Relaxed structures from a DFT study of Ruddlesden-Popper Sr4Ti3O10 with 2 Al for Ti and 1 O vacancy in 2 formula units; lowest arrangement found, stress-free

They can include metastable forms, forms that only their symmetry keeps from distorting, and reference structures, such as a clean host or a free molecule. Many lattices were held, and may come from another functional. Learned potentials proposed many of the starting structures, and made any amorphous part.

A crystal, started in the Ruddlesden–Popper n = 3 structure (Al2Sr8Ti4O19), loosely relaxed in PBEsol with the lattice free:
{"group": "Amm2", "cell": {"a": 5.422, "b": 5.422, "c": 28.13}, "sites": [["Al", "2a", 0, 0, 0.3518], ["Al", "2a", 0, 0, 0.6439], ["O", "2a", 0, 0, 0.2882], ["O", "2a", 0, 0, 0.5714], ["O", "2a", 0, 0, 0.7105], ["O", "2b", 0.5, 0, 0.0655], ["O", "2b", 0.5, 0, 0.2104], ["O", "2b", 0.5, 0, 0.7936], ["O", "2b", 0.5, 0, 0.9301], ["O", "8f", 0.2405, 0.24, 0.3652], ["O", "8f", 0.2431, 0.2432, 0.4941], ["O", "8f", 0.2484, 0.2477, 0.6383], ["Sr", "2a", 0, 0, 0.0751], ["Sr", "2a", 0, 0, 0.2027], ["Sr", "2a", 0, 0, 0.7973], ["Sr", "2a", 0, 0, 0.9293], ["Sr", "2b", 0.5, 0, 0.2991], ["Sr", "2b", 0.5, 0, 0.4296], ["Sr", "2b", 0.5, 0, 0.5752], ["Sr", "2b", 0.5, 0, 0.7033], ["Ti", "2a", 0, 0, 0.5085], ["Ti", "2b", 0.5, 0, 0.1432], ["Ti", "2b", 0.5, 0, 0.8623], ["Ti", "2b", 0.5, 0, 0.999]]}

A crystal, started in the Ruddlesden–Popper n = 3 structure (Al2Sr8Ti4O19), relaxed in PBEsol with the lattice free:
{"group": "Amm2", "cell": {"a": 5.428, "b": 5.428, "c": 28.032}, "sites": [["Al", "2a", 0, 0, 0.0072], ["Al", "2a", 0, 0, 0.8522], ["O", "2a", 0, 0, 0.0706], ["O", "2a", 0, 0, 0.2099], ["O", "2a", 0, 0, 0.7881], ["O", "2b", 0.5, 0, 0.2931], ["O", "2b", 0.5, 0, 0.4303], ["O", "2b", 0.5, 0, 0.5668], ["O", "2b", 0.5, 0, 0.71], ["O", "8f", 0.2405, 0.2405, 0.865], ["O", "8f", 0.2406, 0.2407, 0.9954], ["O", "8f", 0.2513, 0.2495, 0.6387], ["Sr", "2a", 0, 0, 0.2994], ["Sr", "2a", 0, 0, 0.4314], ["Sr", "2a", 0, 0, 0.567], ["Sr", "2a", 0, 0, 0.703], ["Sr", "2b", 0.5, 0, 0.0672], ["Sr", "2b", 0.5, 0, 0.2037], ["Sr", "2b", 0.5, 0, 0.7995], ["Sr", "2b", 0.5, 0, 0.9315], ["Ti", "2a", 0, 0, 0.1405], ["Ti", "2b", 0.5, 0, 0.3625], ["Ti", "2b", 0.5, 0, 0.4984], ["Ti", "2b", 0.5, 0, 0.6413]]}

A crystal, started in the Ruddlesden–Popper n = 3 structure (Al2Sr8Ti4O19), relaxed in r2SCAN+rVV10 with the lattice free:
{"group": "Amm2", "cell": {"a": 5.43, "b": 5.43, "c": 28.105}, "sites": [["Al", "2a", 0, 0, 0.0074], ["Al", "2a", 0, 0, 0.8523], ["O", "2a", 0, 0, 0.0703], ["O", "2a", 0, 0, 0.2097], ["O", "2a", 0, 0, 0.7886], ["O", "2b", 0.5, 0, 0.2933], ["O", "2b", 0.5, 0, 0.4304], ["O", "2b", 0.5, 0, 0.5667], ["O", "2b", 0.5, 0, 0.7097], ["O", "8f", 0.2401, 0.24, 0.8651], ["O", "8f", 0.2402, 0.2402, 0.9956], ["O", "8f", 0.2512, 0.2495, 0.6385], ["Sr", "2a", 0, 0, 0.2992], ["Sr", "2a", 0, 0, 0.4314], ["Sr", "2a", 0, 0, 0.567], ["Sr", "2a", 0, 0, 0.7031], ["Sr", "2b", 0.5, 0, 0.0671], ["Sr", "2b", 0.5, 0, 0.2039], ["Sr", "2b", 0.5, 0, 0.7994], ["Sr", "2b", 0.5, 0, 0.9315], ["Ti", "2a", 0, 0, 0.1401], ["Ti", "2b", 0.5, 0, 0.3627], ["Ti", "2b", 0.5, 0, 0.4984], ["Ti", "2b", 0.5, 0, 0.6409]]}

A crystal, started in the Ruddlesden–Popper n = 3 structure (Al2Sr8Ti4O19), relaxed in LDA with the lattice free:
{"group": "Amm2", "cell": {"a": 5.377, "b": 5.377, "c": 27.756}, "sites": [["Al", "2a", 0, 0, 0.007], ["Al", "2a", 0, 0, 0.8524], ["O", "2a", 0, 0, 0.0705], ["O", "2a", 0, 0, 0.2102], ["O", "2a", 0, 0, 0.7881], ["O", "2b", 0.5, 0, 0.2928], ["O", "2b", 0.5, 0, 0.4303], ["O", "2b", 0.5, 0, 0.567], ["O", "2b", 0.5, 0, 0.7102], ["O", "8f", 0.2406, 0.2405, 0.8651], ["O", "8f", 0.2407, 0.2407, 0.9954], ["O", "8f", 0.2512, 0.2496, 0.6387], ["Sr", "2a", 0, 0, 0.2993], ["Sr", "2a", 0, 0, 0.4314], ["Sr", "2a", 0, 0, 0.5672], ["Sr", "2a", 0, 0, 0.703], ["Sr", "2b", 0.5, 0, 0.0673], ["Sr", "2b", 0.5, 0, 0.2038], ["Sr", "2b", 0.5, 0, 0.7994], ["Sr", "2b", 0.5, 0, 0.9314], ["Ti", "2a", 0, 0, 0.1404], ["Ti", "2b", 0.5, 0, 0.3625], ["Ti", "2b", 0.5, 0, 0.4984], ["Ti", "2b", 0.5, 0, 0.6411]]}
